Relaxed structures from a DFT study of an O vacancy holding one H in amorphous Ga-Zn oxide (Ga:Zn = 2:1)

They can include metastable forms and reference structures, such as a clean host or a free molecule. Learned potentials proposed many of the starting structures, and made any amorphous part.

A periodic cell (Ga48HO95Zn24, charge +1), relaxed in r2SCAN:
168
Lattice="12.7882 0 0 0 12.7882 0 0 0 12.7882" pbc="T T T"
O 12.461 1.605 0.059
O 8.527 10.247 0.149
Ga 10.449 10.401 0.071
Ga 5.7 3.459 0.188
O 8.89 6.496 0.17
Ga 2.276 7.696 0.226
O 5.983 5.314 0.356
O 7.083 2.289 0.556
O 0.86 6.508 0.571
O 11.211 12.007 0.677
O 3.648 0.722 0.816
Zn 7.078 6.922 0.755
Zn 4.958 9.082 0.806
Ga 0.119 0.053 0.949
Ga 11.899 3.208 1.04
Zn 1.961 4.747 1.159
O 3.986 7.408 1.163
O 10.943 9.031 1.168
O 1.562 9.073 1.314
O 7.989 12.765 1.296
Ga 4.329 11.881 1.409
Zn 9.927 0.379 1.573
Zn 12.591 8.116 1.642
O 5.784 10.719 1.562
Ga 7.572 10.977 1.597
Ga 9.615 5.88 1.72
O 10.471 2.158 1.838
O 0.771 3.449 1.839
O 10.873 4.6 1.835
O 5.008 3.287 1.929
Ga 7.014 1.333 2.175
Ga 3.982 1.812 2.29
O 8.259 4.762 2.398
O 7.47 7.846 2.407
Zn 9.34 8.752 2.453
Zn 6.367 4.57 2.576
O 5.397 0.558 2.679
O 0.461 12.693 2.743
Ga 9.481 3.385 2.774
O 2.569 5.654 2.764
Ga 3.977 6.801 2.948
Zn 2.466 9.552 2.931
O 3.255 11.461 2.85
O 10.049 7.067 3.05
O 8.45 10.342 3.057
O 7.947 2.309 3.421
O 10.225 12.487 3.396
O 5.514 5.996 3.477
O 0.164 7.417 3.468
O 2.759 2.015 3.617
O 3.92 8.543 3.613
Zn 0.931 3.039 3.693
Ga 1.852 12.08 3.865
Ga 11.864 0.124 4.011
Ga 6.884 7.182 3.983
Ga 1.366 6.119 4.064
O 1.258 10.349 4.181
Ga 11.326 7.396 4.326
Ga 8.937 11.551 4.34
O 12.302 1.863 4.376
Zn 5.546 12.393 4.4
O 7.49 12.724 4.488
O 9.857 3.645 4.636
O 0.448 4.687 4.738
O 10.917 9.152 4.74
Ga 8.222 1.511 5.106
O 7.774 6.08 5.181
Ga 12.565 9.983 5.165
O 2.668 6.626 5.283
Ga 4.569 9.025 5.254
O 5.209 10.771 5.322
Ga 3.159 1.694 5.42
Ga 9.342 5.245 5.415
O 6.075 8.001 5.446
O 1.984 0.204 5.483
Ga 11.078 2.503 5.531
O 12.175 11.812 5.473
O 4.891 1.083 5.596
O 10.986 6.13 5.613
O 9.878 1.126 5.875
O 9.299 11.165 6.05
Zn 3.207 5.031 6.244
O 2.715 3.172 6.353
Ga 12.452 5.111 6.417
O 0.223 8.667 6.388
Zn 9.952 9.389 6.512
O 7.428 2.322 6.613
Zn 6.391 6.436 6.642
O 3.598 8.964 6.85
O 11.787 3.424 6.907
Zn 1.963 7.577 6.887
Ga 10.559 12.341 6.956
Ga 5.933 1.29 7.1
Ga 5.551 11.035 7.106
Ga 0.909 12.715 7.056
O 9.071 4.875 7.226
O 4.952 5.262 7.191
O 1.317 5.545 7.323
O 12.063 0.761 7.376
O 9.368 7.843 7.58
O 11.193 10.63 7.619
O 6.644 12.423 7.565
O 1.143 11.04 7.808
O 3.921 11.606 7.814
Ga 8.4 3.315 7.932
H 6.025 9.728 7.879
Ga 12.699 9.507 8.036
Ga 2.755 10.143 8.112
O 2.024 0.976 8.198
Zn 2.136 2.912 8.194
O 11.74 5.836 8.193
Ga 9.992 6.197 8.214
O 4.865 1.664 8.543
Ga 11.788 2.275 8.49
O 6.663 7.351 8.517
Zn 4.891 8.308 8.488
O 1.507 8.668 8.649
O 9.852 2.479 8.737
Ga 3.611 0.323 8.835
O 3.455 6.997 8.783
O 9.81 12.429 8.81
Ga 4.338 5.4 8.919
Ga 8.145 8.417 8.853
O 8.491 10.21 8.924
Ga 0.539 5.291 8.981
O 7.153 3.714 9.173
O 0.379 3.441 9.261
O 11.454 8.957 9.34
Ga 10.306 10.564 9.335
Zn 7.407 11.817 9.284
O 3.137 4.086 9.395
Zn 7.147 5.577 9.726
O 3.761 9.576 9.702
O 9.088 5.935 9.837
Ga 9.357 1.096 9.852
Zn 6.099 2.289 9.946
Ga 2.371 7.837 10.095
O 7.463 0.837 10.193
O 11.986 1.356 10.157
O 1.031 6.263 10.421
O 5.369 5.596 10.462
O 3.754 12.47 10.553
O 8.572 8.365 10.725
O 6.356 10.747 10.781
Zn 12.317 8.599 10.922
Ga 4.494 10.8 10.901
Ga 3.301 3.51 11.127
O 10.889 10.867 11.118
Ga 0.209 2.528 11.16
O 2.026 2.228 11.302
Ga 9.573 6.904 11.333
Zn 11.364 0.036 11.467
O 4.976 2.765 11.457
O 1.309 8.809 11.494
O 9.671 0.971 11.643
O 11.362 7.045 11.645
O 3.418 7.418 11.575
Ga 7.386 9.458 11.642
Zn 2.65 0.527 11.939
Ga 12.736 5.842 11.889
O 12.332 4.068 12.06
Ga 4.599 6.112 12.12
Zn 7.861 0.984 12.179
O 6.236 8.262 12.405
O 3.275 4.747 12.496
O 1.193 12.112 12.476
Zn 1.8 10.362 12.563
O 3.825 10.591 12.678

A periodic cell (Ga48HO95Zn24, charge +1), relaxed in HSE06:
168
Lattice="12.7882 0 0 0 12.7882 0 0 0 12.7882" pbc="T T T"
Ga 10.449 10.401 0.047
O 12.454 1.562 0.058
Ga 5.683 3.445 0.196
O 8.861 6.467 0.172
Ga 2.264 7.669 0.192
O 8.52 10.236 0.167
O 5.969 5.3 0.352
O 7.062 2.283 0.568
O 0.859 6.478 0.563
Zn 7.057 6.926 0.745
O 11.202 11.994 0.705
O 3.675 0.722 0.816
Zn 4.951 9.088 0.773
Ga 0.111 0.018 0.965
Ga 11.883 3.166 1.046
O 10.936 9.04 1.148
Zn 1.956 4.744 1.185
O 3.96 7.432 1.162
O 1.551 9.048 1.291
O 7.995 12.762 1.302
Ga 4.326 11.875 1.406
Zn 9.928 0.35 1.636
Zn 12.582 8.123 1.635
O 5.782 10.726 1.556
Ga 7.568 10.976 1.604
Ga 9.589 5.862 1.721
O 0.749 3.439 1.838
O 10.834 4.57 1.805
O 10.481 2.131 1.875
O 5 3.28 1.935
Ga 7.013 1.325 2.175
Ga 3.987 1.802 2.298
O 8.248 4.746 2.417
O 7.471 7.834 2.405
Zn 9.328 8.749 2.406
Zn 6.354 4.556 2.595
O 5.402 0.559 2.688
Ga 9.48 3.374 2.774
O 2.568 5.663 2.782
O 3.24 11.454 2.829
O 0.457 12.687 2.758
Ga 3.976 6.812 2.925
Zn 2.458 9.54 2.905
O 10.056 7.069 3.018
O 8.451 10.342 3.06
O 7.953 2.287 3.42
O 10.245 12.461 3.443
O 5.508 6.007 3.462
O 0.151 7.413 3.467
O 2.767 2.03 3.614
O 3.9 8.536 3.623
Zn 0.916 3.041 3.695
Ga 1.848 12.058 3.864
Ga 11.88 0.113 4.042
Ga 6.883 7.179 3.977
Ga 1.362 6.133 4.074
O 1.259 10.329 4.166
Ga 11.309 7.392 4.31
O 12.304 1.854 4.401
Ga 8.939 11.531 4.356
Zn 5.559 12.404 4.41
O 7.502 12.711 4.499
O 9.856 3.64 4.634
O 0.454 4.697 4.746
O 10.94 9.141 4.768
Ga 8.22 1.501 5.105
O 7.779 6.078 5.165
Ga 4.581 9.031 5.237
Ga 12.583 9.976 5.171
O 2.635 6.637 5.312
O 5.221 10.771 5.32
Ga 3.154 1.697 5.412
Ga 9.342 5.239 5.407
O 6.073 7.996 5.436
O 1.992 0.201 5.466
Ga 11.07 2.5 5.535
O 12.235 11.807 5.492
O 4.882 1.085 5.6
O 10.983 6.121 5.592
O 9.866 1.133 5.885
O 9.317 11.163 6.063
Zn 3.209 5.036 6.234
O 2.723 3.177 6.342
Ga 12.45 5.111 6.418
O 0.238 8.715 6.436
Zn 9.992 9.399 6.544
O 7.418 2.322 6.598
Zn 6.403 6.419 6.627
O 3.624 8.985 6.84
O 11.784 3.426 6.901
Zn 1.943 7.581 6.916
Ga 10.513 12.367 7.003
Ga 0.884 12.726 7.022
Ga 5.925 1.297 7.096
Ga 5.562 11.048 7.096
O 9.049 4.878 7.214
O 4.943 5.272 7.195
O 1.298 5.548 7.349
O 12.04 0.767 7.378
O 6.646 12.436 7.55
O 9.407 7.846 7.61
O 11.192 10.678 7.663
O 1.169 11.08 7.816
O 3.942 11.614 7.82
Ga 8.389 3.312 7.91
H 6.065 9.748 7.874
Ga 12.731 9.588 8.063
Ga 2.773 10.167 8.073
O 2.022 0.989 8.16
Zn 2.123 2.932 8.181
O 11.717 5.826 8.179
Ga 9.975 6.178 8.214
Zn 4.939 8.315 8.396
O 4.862 1.659 8.539
Ga 11.778 2.285 8.488
O 6.693 7.347 8.494
O 9.846 2.5 8.719
O 1.547 8.709 8.658
Ga 3.592 0.334 8.821
O 3.496 7.034 8.78
O 9.731 12.462 8.813
Ga 4.324 5.412 8.919
Ga 8.168 8.409 8.863
O 8.52 10.194 8.927
Ga 0.505 5.297 8.996
O 7.152 3.698 9.155
Zn 7.476 11.839 9.244
O 0.369 3.445 9.261
O 3.117 4.107 9.405
O 11.544 9.049 9.4
Ga 10.318 10.583 9.371
Zn 7.149 5.555 9.713
O 3.793 9.595 9.7
O 9.08 5.938 9.84
Ga 9.344 1.148 9.86
Zn 6.095 2.28 9.947
O 11.968 1.36 10.143
Ga 2.566 8.024 10.088
O 7.463 0.843 10.208
O 5.372 5.573 10.444
O 0.875 6.305 10.438
O 3.742 12.476 10.536
Zn 12.502 8.232 10.737
O 8.57 8.36 10.734
O 6.374 10.758 10.771
Ga 4.526 10.837 10.897
Ga 3.289 3.494 11.121
O 10.746 11.005 11.128
Ga 0.202 2.499 11.154
O 2.018 2.213 11.293
Ga 9.551 6.892 11.349
Zn 11.301 0.112 11.522
O 4.969 2.771 11.455
O 1.395 8.79 11.474
O 9.664 1.132 11.647
O 3.44 7.357 11.572
Ga 7.394 9.472 11.641
O 11.329 6.983 11.687
Ga 12.688 5.766 11.938
Zn 2.65 0.517 11.95
O 12.304 4.004 12.075
Ga 4.598 6.052 12.097
Zn 7.867 0.997 12.188
O 6.246 8.28 12.399
O 3.266 4.715 12.5
O 1.217 12.097 12.522
Zn 1.799 10.346 12.557
O 3.838 10.603 12.658

A periodic cell (Ga48HO95Zn24, net moment 1 μB), relaxed in r2SCAN:
168
Lattice="12.7882 0 0 0 12.7882 0 0 0 12.7882" pbc="T T T"
O 8.505 10.645 0.007
O 12.544 1.528 0.142
O 5.831 5.352 0.179
O 8.811 6.43 0.162
Ga 5.495 3.542 0.312
Zn 5.19 9.091 0.493
O 0.837 6.592 0.58
O 11.118 11.987 0.608
O 3.736 0.556 0.747
O 6.884 2.428 0.738
Zn 6.99 6.894 0.666
Ga 2.543 7.321 0.721
Ga 0.056 12.665 0.937
Ga 12.056 3.177 1.138
O 11.152 9.167 1.07
O 4.372 7.478 1.173
O 1.787 8.951 1.316
Ga 4.256 11.682 1.273
O 7.994 0.151 1.399
Zn 2.494 4.364 1.391
Zn 12.714 8.121 1.474
O 5.828 10.737 1.512
Ga 7.596 11.121 1.524
Zn 9.961 0.386 1.611
O 4.208 3.343 1.637
Ga 9.699 5.853 1.635
O 0.926 3.43 1.949
O 11.007 4.619 1.899
O 10.629 2.132 1.973
Ga 3.862 1.666 2.229
Ga 7.022 1.463 2.311
O 8.41 4.659 2.295
O 2.701 6.077 2.477
O 6.644 7.175 2.605
Zn 9.936 9.212 2.568
O 5.409 0.786 2.826
O 0.4 12.535 2.763
Ga 9.627 3.378 2.863
Ga 4.556 6.824 2.93
O 9.916 7.206 2.886
O 3.331 11.409 2.85
Zn 2.624 9.466 2.966
O 8.423 10.344 2.993
Zn 6.852 5.116 3.197
O 0.179 7.424 3.37
O 10.223 12.418 3.443
O 8.051 2.332 3.545
O 2.656 1.68 3.609
O 4.037 8.449 3.713
Zn 0.942 2.969 3.803
Ga 1.883 12.038 3.821
Ga 1.484 6.208 3.896
O 5.136 5.389 3.968
Ga 11.861 0.066 4.059
Ga 11.306 7.366 4.116
Ga 7.533 7.717 4.191
O 1.4 10.252 4.229
O 11 9.237 4.276
Ga 8.904 11.517 4.386
Zn 5.513 12.415 4.361
O 12.325 1.787 4.48
O 7.476 12.692 4.597
O 9.953 3.637 4.727
O 0.582 4.752 4.661
O 7.789 5.896 4.891
Ga 12.59 9.993 5.01
Ga 8.195 1.498 5.198
O 2.595 6.607 5.329
Ga 4.712 8.983 5.299
O 5.279 10.759 5.287
Ga 3.1 1.52 5.433
O 1.989 0.019 5.52
Ga 9.377 5.24 5.468
O 11.007 6.16 5.465
O 6.183 7.898 5.532
O 12.256 11.771 5.515
Ga 11.076 2.397 5.635
O 4.85 1.012 5.691
Zn 5.8 5.975 5.777
O 9.817 1.08 5.968
Zn 2.977 4.839 6.035
O 9.385 11.06 6.075
O 2.487 3.019 6.23
Ga 12.442 5.122 6.31
O 12.316 8.836 6.406
Zn 10.322 9.382 6.431
O 7.391 2.405 6.656
O 11.819 3.436 6.904
O 3.813 8.934 6.934
O 4.699 5.097 7.04
Ga 5.58 11.146 7.041
Ga 0.763 12.626 6.999
Zn 2.186 7.293 7.089
Ga 5.905 1.361 7.159
Ga 10.326 12.349 7.243
O 9.034 5.056 7.273
O 1.235 5.422 7.345
O 9.243 8.006 7.346
O 11.934 0.743 7.439
H 6.534 9.829 7.492
O 6.645 12.495 7.601
O 1.135 10.982 7.803
Ga 8.365 3.474 7.948
O 3.971 11.547 7.855
O 11.076 10.748 8
O 1.948 0.919 8.118
Zn 1.964 2.869 8.132
O 11.624 5.894 8.1
Ga 7.745 8.746 8.125
Ga 12.659 9.539 8.089
Ga 2.759 10.081 8.07
Ga 9.926 6.48 8.254
O 1.494 8.569 8.428
Ga 11.719 2.302 8.539
O 4.807 1.685 8.579
Zn 4.799 8.148 8.584
O 6.562 7.517 8.691
Ga 3.54 0.325 8.801
O 9.81 2.638 8.781
Ga 4.21 5.264 8.786
O 3.308 6.886 8.812
O 9.313 12.62 8.824
Ga 0.35 5.295 8.971
O 7.099 3.893 9.154
O 0.289 3.448 9.3
O 3.065 3.946 9.325
O 11.445 8.641 9.267
O 8.378 9.994 9.36
Zn 7.427 11.998 9.356
Zn 7.09 5.808 9.628
Ga 10.261 10.084 9.579
O 3.728 9.497 9.679
Ga 9.201 1.306 9.925
O 8.986 6.352 9.854
Zn 6.02 2.487 9.968
O 11.885 1.362 10.189
Ga 2.294 7.862 10.159
O 7.337 1.068 10.34
O 5.259 5.605 10.264
O 0.92 6.281 10.387
O 3.639 12.412 10.491
O 6.341 10.873 10.683
Ga 4.501 10.805 10.79
Zn 12.325 8.206 10.875
O 10.971 10.997 11.001
Ga 3.206 3.422 11.081
O 1.179 9.033 11.115
O 1.992 2.084 11.241
Ga 0.18 2.424 11.224
Ga 9.623 7.041 11.445
O 9.478 8.867 11.353
Ga 7.673 9.639 11.366
Zn 11.159 0.087 11.478
O 4.906 2.838 11.489
O 9.586 1.214 11.712
O 3.295 7.434 11.715
O 11.393 6.784 11.76
Ga 4.477 6.023 11.883
Zn 2.587 0.401 11.954
Ga 0.092 5.706 11.989
O 12.421 3.961 12.151
O 6.602 8.368 12.18
Zn 7.771 1.21 12.303
O 3.041 4.803 12.3
Zn 1.843 10.126 12.496
Ga 10.385 10.292 12.613
O 3.885 10.483 12.563
O 1.305 11.924 12.668

A periodic cell (Ga48HO95Zn24, net moment 1 μB), relaxed in HSE06:
168
Lattice="12.7882 0 0 0 12.7882 0 0 0 12.7882" pbc="T T T"
O 8.507 10.647 0.021
O 12.54 1.523 0.134
O 5.819 5.349 0.169
O 8.811 6.417 0.153
Ga 5.489 3.541 0.305
Zn 5.191 9.095 0.506
O 0.838 6.592 0.566
O 11.125 11.991 0.616
O 6.877 2.43 0.736
Zn 6.987 6.885 0.656
Ga 2.541 7.322 0.714
O 3.737 0.554 0.763
Ga 0.061 12.666 0.939
Ga 12.05 3.175 1.125
O 11.153 9.177 1.071
O 4.359 7.488 1.185
O 1.788 8.947 1.312
Ga 4.251 11.681 1.281
O 7.993 0.155 1.402
Zn 2.494 4.362 1.391
Zn 12.717 8.119 1.476
O 5.829 10.752 1.519
Ga 7.596 11.127 1.532
Zn 9.964 0.383 1.626
O 4.209 3.338 1.625
Ga 9.691 5.842 1.628
O 0.915 3.433 1.935
O 10.995 4.61 1.878
O 10.629 2.134 1.964
Ga 3.871 1.671 2.236
Ga 7.023 1.468 2.306
O 8.409 4.652 2.292
O 2.694 6.075 2.478
O 6.644 7.172 2.602
Zn 9.937 9.201 2.574
O 5.416 0.798 2.836
O 3.315 11.404 2.847
O 0.408 12.542 2.764
Ga 9.63 3.378 2.853
Ga 4.546 6.826 2.931
O 9.933 7.193 2.868
Zn 2.625 9.456 2.965
O 8.434 10.359 2.993
Zn 6.858 5.13 3.201
O 0.174 7.41 3.368
O 8.057 2.324 3.54
O 10.233 12.425 3.454
O 2.675 1.737 3.614
O 4.032 8.443 3.727
Zn 0.939 2.97 3.787
Ga 1.868 12.005 3.829
Ga 1.482 6.207 3.896
O 5.133 5.395 3.962
Ga 11.872 0.071 4.06
Ga 11.304 7.353 4.109
Ga 7.524 7.714 4.19
O 1.383 10.232 4.22
O 11.002 9.218 4.281
Ga 8.915 11.522 4.389
Zn 5.531 12.425 4.377
O 12.317 1.792 4.474
O 7.49 12.693 4.608
O 9.95 3.64 4.716
O 0.588 4.75 4.662
O 7.797 5.899 4.889
Ga 12.579 9.989 5.011
Ga 8.201 1.501 5.195
O 2.579 6.603 5.332
Ga 4.716 8.985 5.303
O 5.283 10.757 5.295
Ga 3.1 1.527 5.425
O 1.987 0.028 5.502
Ga 9.379 5.237 5.463
O 11.009 6.151 5.459
O 6.179 7.896 5.525
O 12.276 11.771 5.5
Ga 11.073 2.404 5.624
O 4.843 1.01 5.696
Zn 5.786 5.975 5.766
O 9.82 1.093 5.97
Zn 2.971 4.838 6.038
O 9.409 11.069 6.071
O 2.498 3.015 6.242
Ga 12.442 5.116 6.303
O 12.311 8.855 6.417
Zn 10.322 9.383 6.449
O 7.39 2.393 6.655
O 11.809 3.438 6.896
O 3.819 8.939 6.936
O 4.687 5.114 7.044
Ga 5.577 11.133 7.048
Ga 0.773 12.627 6.997
Zn 2.18 7.296 7.094
Ga 5.907 1.347 7.155
Ga 10.329 12.358 7.246
O 9.027 5.046 7.264
O 1.217 5.434 7.345
O 11.941 0.743 7.433
O 9.243 8.002 7.365
H 6.528 9.816 7.505
O 6.636 12.483 7.603
O 1.145 10.987 7.8
Ga 8.361 3.467 7.942
O 3.974 11.539 7.862
O 11.082 10.767 8.004
O 1.96 0.907 8.114
Zn 1.966 2.858 8.135
O 11.608 5.889 8.104
Ga 12.666 9.558 8.092
Ga 2.764 10.077 8.077
Ga 7.756 8.737 8.157
Ga 9.912 6.461 8.252
O 1.498 8.583 8.432
Ga 11.715 2.3 8.533
O 4.816 1.667 8.576
Zn 4.798 8.152 8.587
O 6.562 7.521 8.702
Ga 3.547 0.315 8.8
O 9.805 2.634 8.771
Ga 4.194 5.266 8.785
O 3.303 6.891 8.818
O 9.315 12.628 8.822
Ga 0.334 5.291 8.966
O 7.104 3.886 9.148
O 0.284 3.446 9.285
O 3.069 3.939 9.326
O 11.458 8.681 9.273
O 8.39 9.995 9.367
Zn 7.429 12.001 9.357
Zn 7.085 5.8 9.626
Ga 10.269 10.111 9.579
O 3.734 9.502 9.685
Ga 9.2 1.311 9.921
O 8.985 6.353 9.856
Zn 6.019 2.479 9.963
O 11.883 1.37 10.183
Ga 2.297 7.861 10.162
O 7.344 1.07 10.341
O 5.249 5.6 10.255
O 0.906 6.275 10.38
O 3.649 12.411 10.491
O 6.348 10.866 10.687
Ga 4.51 10.806 10.794
Zn 12.332 8.193 10.859
O 10.95 11.012 11.014
Ga 3.203 3.413 11.078
O 1.187 9.018 11.124
O 1.988 2.083 11.241
Ga 0.178 2.42 11.22
Ga 9.623 7.043 11.446
O 9.469 8.866 11.369
Ga 7.678 9.644 11.385
Zn 11.157 0.103 11.492
O 4.905 2.842 11.483
O 9.588 1.234 11.701
O 11.391 6.781 11.75
O 3.297 7.418 11.716
Ga 4.467 6.004 11.87
Zn 2.596 0.4 11.956
Ga 0.086 5.704 11.985
O 12.422 3.958 12.141
O 6.608 8.382 12.2
Zn 7.78 1.221 12.303
O 3.041 4.791 12.293
Zn 1.846 10.129 12.496
Ga 10.382 10.297 12.62
O 3.893 10.49 12.566
O 1.307 11.927 12.673

A periodic cell (Ga48HO95Zn24, charge -1), relaxed in r2SCAN:
168
Lattice="12.7882 0 0 0 12.7882 0 0 0 12.7882" pbc="T T T"
Ga 10.473 10.452 0.028
O 12.492 1.553 0.061
Ga 2.285 7.645 0.113
O 8.8 6.681 0.236
O 8.56 10.361 0.155
Ga 5.841 3.601 0.302
O 6.024 5.426 0.427
O 7.323 2.52 0.555
O 0.874 6.515 0.572
O 11.126 12.092 0.705
Zn 4.938 9.078 0.845
O 3.513 0.619 0.886
Ga 11.944 3.238 0.913
Ga 0.098 12.777 0.939
O 11.295 5.084 1.004
Zn 7.074 7.121 0.955
O 4.045 7.34 1.148
Zn 1.93 4.799 1.189
O 11.156 9.217 1.183
O 7.898 0.136 1.333
O 1.644 9.034 1.255
Zn 9.873 0.562 1.54
Ga 4.341 11.842 1.487
Ga 9.812 5.938 1.556
Zn 12.682 8.071 1.581
O 5.825 10.706 1.601
Ga 7.598 11.101 1.584
O 10.467 2.406 1.813
O 5.222 2.948 1.941
O 0.737 3.476 1.855
Ga 6.758 1.596 2.118
Ga 3.899 1.758 2.291
O 8.57 4.796 2.339
O 5.33 0.459 2.696
Zn 9.891 9.106 2.674
O 0.46 12.612 2.737
O 2.565 5.699 2.771
O 6.963 7.497 2.844
Ga 9.3 3.251 2.909
Ga 4.135 6.672 2.93
O 10.085 7.159 2.902
Zn 2.471 9.435 2.918
O 3.262 11.354 2.91
O 8.519 10.405 3.01
Zn 6.95 5.48 3.118
O 0.177 7.384 3.443
O 10.177 12.644 3.387
O 7.84 2.261 3.494
O 2.719 2.067 3.628
O 3.932 8.43 3.594
Zn 0.891 3.065 3.711
O 5.184 5.484 3.83
Ga 1.826 11.959 3.886
Ga 11.868 0.096 3.993
Ga 1.399 6.141 4.083
O 1.255 10.227 4.18
Ga 11.33 7.322 4.255
O 12.272 1.847 4.36
Ga 8.948 11.615 4.352
Zn 5.532 12.372 4.419
O 10.946 9.141 4.489
Ga 7.557 7.872 4.629
O 7.462 12.67 4.646
O 9.837 3.577 4.689
O 0.45 4.716 4.779
O 7.701 5.884 4.998
Ga 12.516 9.952 5.144
Ga 8.148 1.486 5.19
Ga 4.555 9.007 5.192
O 5.312 10.702 5.308
Ga 3.114 1.666 5.412
O 2.578 6.63 5.407
O 12.206 11.78 5.429
O 1.97 0.158 5.458
Ga 9.303 5.19 5.469
O 4.858 1.085 5.613
Ga 11.072 2.4 5.587
O 10.939 6.101 5.554
Zn 5.693 5.817 5.694
O 5.872 7.817 5.739
O 9.808 1.083 5.928
Zn 9.277 9.084 5.958
O 9.447 11.053 5.996
Zn 2.926 4.954 6.336
O 2.552 3.076 6.382
O 0.085 8.672 6.407
Ga 12.403 5.116 6.458
O 7.376 2.367 6.655
O 3.578 9.008 6.784
O 11.727 3.433 6.901
Zn 1.878 7.592 6.949
Ga 0.866 12.707 7.037
Ga 5.882 1.314 7.134
Ga 5.609 11.025 7.11
Ga 10.463 12.325 7.063
O 4.741 5.106 7.176
O 12.028 0.82 7.287
O 9.038 4.905 7.266
O 1.238 5.523 7.436
O 9.36 7.865 7.616
O 6.646 12.464 7.554
O 1.205 11.027 7.707
Zn 5.113 7.961 7.802
O 3.977 11.651 7.772
H 6.071 9.726 7.863
O 11.349 10.917 7.902
Ga 8.365 3.359 7.977
Ga 12.687 9.581 8.033
Ga 2.816 10.182 8.053
O 1.999 0.926 8.223
O 11.661 5.804 8.192
Zn 2.127 2.872 8.273
Ga 9.927 6.241 8.28
Ga 11.762 2.278 8.479
O 4.838 1.701 8.585
O 1.529 8.666 8.62
O 3.57 7.068 8.717
Ga 3.61 0.321 8.848
O 9.854 2.584 8.79
O 6.675 7.407 8.782
O 9.565 12.57 8.776
Ga 8.133 8.472 8.872
O 8.532 10.249 8.868
Ga 4.287 5.397 8.954
Ga 0.417 5.268 9.1
O 0.37 3.388 9.227
O 7.118 3.763 9.2
Zn 7.543 11.913 9.231
O 11.521 8.915 9.346
Ga 10.334 10.448 9.376
O 3.091 4.09 9.477
Zn 7.091 5.665 9.689
O 3.67 9.757 9.738
Ga 9.307 1.211 9.893
O 9.062 5.978 9.916
Zn 6.064 2.362 10.02
Ga 2.71 8.137 10.033
O 12.02 1.28 10.098
O 7.429 0.921 10.264
O 5.323 5.491 10.494
O 0.679 6.218 10.584
Zn 12.575 8.067 10.63
O 3.807 12.527 10.577
O 8.652 8.528 10.742
O 6.397 10.827 10.782
Ga 4.552 10.866 10.931
Ga 0.288 2.429 11.079
O 10.786 10.992 11.095
Ga 3.357 3.505 11.212
O 2.102 2.171 11.269
Ga 9.498 7.013 11.383
O 1.429 8.766 11.423
Zn 11.31 0.088 11.459
O 3.508 7.388 11.532
O 5.038 2.805 11.604
O 9.687 1.13 11.676
Ga 7.415 9.552 11.66
O 11.261 7.131 11.77
O 12.414 3.909 11.931
Zn 2.631 0.464 11.96
Zn 7.856 1.073 12.217
Ga 12.396 5.727 12.196
Ga 4.641 6.095 12.168
O 1.149 12.045 12.447
O 6.308 8.372 12.486
Zn 1.816 10.318 12.507
O 3.292 4.744 12.575
O 3.858 10.6 12.694
